Relaxed structures from a DFT study of NH3 adsorbed on amorphous SiO2 with 4.1 F per nm²

They can include metastable forms and reference structures, such as a clean host or a free molecule. Learned potentials proposed many of the starting structures, and made any amorphous part.

A slab (F6H9NO54Si29), relaxed in r2SCAN+rVV10 with the first 34 atoms held:
99
Lattice="12.0481 0 0 -0.1842 12.0409 0 0 0 27" pbc="T T F"
H 6.495 8.504 5
H 1.397 2.37 5.221
H 5.891 4.253 5.189
H 11.44 11.547 5.236
O 0.269 11.591 5.618
O 0.771 2.226 5.933
O 8.161 3.645 6.092
H 10.633 4.226 6.212
Si 6.606 3.958 6.436
Si 6.571 8.685 6.449
Si 0.771 0.764 6.654
O 7.192 10.182 6.744
H 2.94 4.14 6.884
Si 9.444 3.98 7.027
O 5.941 2.668 7.147
O 7.549 7.546 7.092
O 5.076 8.57 7.086
O 2.237 0.405 7.21
O 6.488 5.182 7.481
O 9.145 0.083 7.704
O 11.695 0.874 7.784
O 9.067 5.368 7.81
O 3.884 10.753 7.875
O 9.703 2.679 7.951
Si 7.654 6.183 7.968
Si 7.948 10.878 8
Si 3.326 0.06 8.346
Si 10.2 1.178 8.301
Si 4.285 9.267 8.312
O 8.806 9.659 8.647
O 2.967 8.441 8.835
O 6.863 11.426 9.101
O 5.329 9.28 9.562
O 2.308 11.819 9.685
Si 2.987 4.288 8.338
O 2.997 5.885 8.478
O 4.478 1.157 8.66
Si 5.356 2.517 8.659
O 4.357 3.732 8.99
O 1.768 3.6 9.165
O 7.312 6.467 9.519
Si 2.848 7.024 9.58
O 6.545 2.642 9.765
O 10.309 1.053 9.896
Si 9.196 9.497 10.221
O 1.409 6.805 10.302
O 10.678 10.027 10.486
O 11.734 3.171 10.64
O 4.132 7.038 10.586
Si 1.295 3.292 10.692
O 9.009 7.983 10.746
Si 7.1 11.502 10.706
O 9.064 3.152 10.777
Si 4.973 8.4 10.921
Si 10.437 2.26 10.985
Si 7.606 2.47 10.977
Si 7.669 7.096 10.952
Si 2.016 0.301 11.132
O 7.894 0.885 11.101
O 8.167 10.376 11.102
O 2.028 1.931 11.221
O 0.322 11.856 11.314
O 6.41 7.962 11.524
O 1.685 4.574 11.646
O 5.838 11.321 11.718
Si 1.171 6.114 11.753
Si 11.445 10.632 11.775
O 4.001 9.252 11.89
O 7.99 5.938 12.027
O 11.693 6.131 12.342
O 0.326 9.383 12.253
O 2.741 11.607 12.26
O 10.611 1.658 12.435
O 7.061 2.891 12.449
O 1.919 7.166 12.759
O 10.439 11.204 12.905
Si 3.358 10.282 12.963
Si 1.149 8.499 13.326
Si 5.875 11.43 13.348
Si 8.513 5.721 13.521
Si 10.246 0.607 13.674
F 9.136 4.281 13.654
Si 7.339 2.016 13.799
O 6.174 0.889 13.876
O 8.728 1.232 13.936
Si 11.279 6.549 13.868
O 9.682 6.763 13.925
O 2.285 9.494 13.898
F 7.11 10.583 13.878
O 4.544 10.769 13.942
O 0.019 7.895 14.341
F 7.335 5.877 14.536
F 11.395 1.122 14.665
F 11.68 5.388 14.85
F 7.13 2.966 15.03
H 8.788 10.825 14.95
N 9.579 11.409 15.208
H 10.361 10.805 15.437
H 9.329 11.935 16.038

A slab (F6H9NO54Si29), relaxed in r2SCAN+rVV10 with the first 34 atoms held:
99
Lattice="12.0481 0 0 -0.1842 12.0409 0 0 0 27" pbc="T T F"
H 6.495 8.504 5
H 1.397 2.37 5.221
H 5.891 4.253 5.189
H 11.44 11.547 5.236
O 0.269 11.591 5.618
O 0.771 2.226 5.933
O 8.161 3.645 6.092
H 10.633 4.226 6.212
Si 6.606 3.958 6.436
Si 6.571 8.685 6.449
Si 0.771 0.764 6.654
O 7.192 10.182 6.744
H 2.94 4.14 6.884
Si 9.444 3.98 7.027
O 5.941 2.668 7.147
O 7.549 7.546 7.092
O 5.076 8.57 7.086
O 2.237 0.405 7.21
O 6.488 5.182 7.481
O 9.145 0.083 7.704
O 11.695 0.874 7.784
O 9.067 5.368 7.81
O 3.884 10.753 7.875
O 9.703 2.679 7.951
Si 7.654 6.183 7.968
Si 7.948 10.878 8
Si 3.326 0.06 8.346
Si 10.2 1.178 8.301
Si 4.285 9.267 8.312
O 8.806 9.659 8.647
O 2.967 8.441 8.835
O 6.863 11.426 9.101
O 5.329 9.28 9.562
O 2.308 11.819 9.685
Si 3.012 4.302 8.33
O 3.02 5.895 8.482
O 4.471 1.163 8.659
Si 5.357 2.514 8.66
O 4.378 3.743 8.989
O 1.795 3.602 9.142
O 7.309 6.455 9.519
Si 2.851 7.031 9.587
O 6.533 2.623 9.783
O 10.342 1.101 9.902
Si 9.184 9.478 10.22
O 1.397 6.804 10.281
O 11.726 3.289 10.545
O 10.664 10.019 10.486
O 4.117 7.048 10.612
Si 1.296 3.321 10.659
O 9.009 7.963 10.738
Si 7.104 11.493 10.708
O 9.04 3.187 10.757
Si 10.453 2.372 10.909
Si 4.958 8.417 10.94
Si 7.608 2.444 10.977
Si 7.653 7.097 10.952
Si 1.993 0.298 11.129
O 7.955 0.871 11.055
O 8.157 10.355 11.1
O 1.955 1.932 11.202
O 0.301 11.832 11.322
O 6.412 7.986 11.504
O 1.697 4.583 11.631
Si 1.16 6.121 11.735
O 5.855 11.352 11.733
O 3.939 9.337 11.79
Si 11.412 10.618 11.783
O 7.962 5.939 12.034
O 11.688 6.115 12.333
O 0.245 9.371 12.313
O 2.706 11.639 12.282
O 10.72 1.838 12.399
O 7.093 2.807 12.476
O 1.904 7.177 12.736
Si 3.339 10.291 12.946
O 10.367 11.258 12.865
Si 1.125 8.49 13.347
Si 5.891 11.37 13.374
Si 10.268 0.71 13.451
F 9.196 4.235 13.547
Si 8.539 5.667 13.497
O 8.743 1.048 13.843
Si 7.375 1.91 13.812
O 6.19 0.827 13.936
Si 11.288 6.505 13.875
O 9.69 6.711 13.93
H 3.956 6.807 13.944
O 2.266 9.494 13.879
F 7.105 10.502 13.869
O 4.525 10.751 13.929
N 4.713 7.457 14.12
H 5.507 6.907 14.424
O 0.038 7.832 14.369
F 7.379 5.727 14.548
F 11.144 0.857 14.746
F 11.693 5.315 14.818
H 4.431 8.014 14.919
F 7.304 2.864 15.05
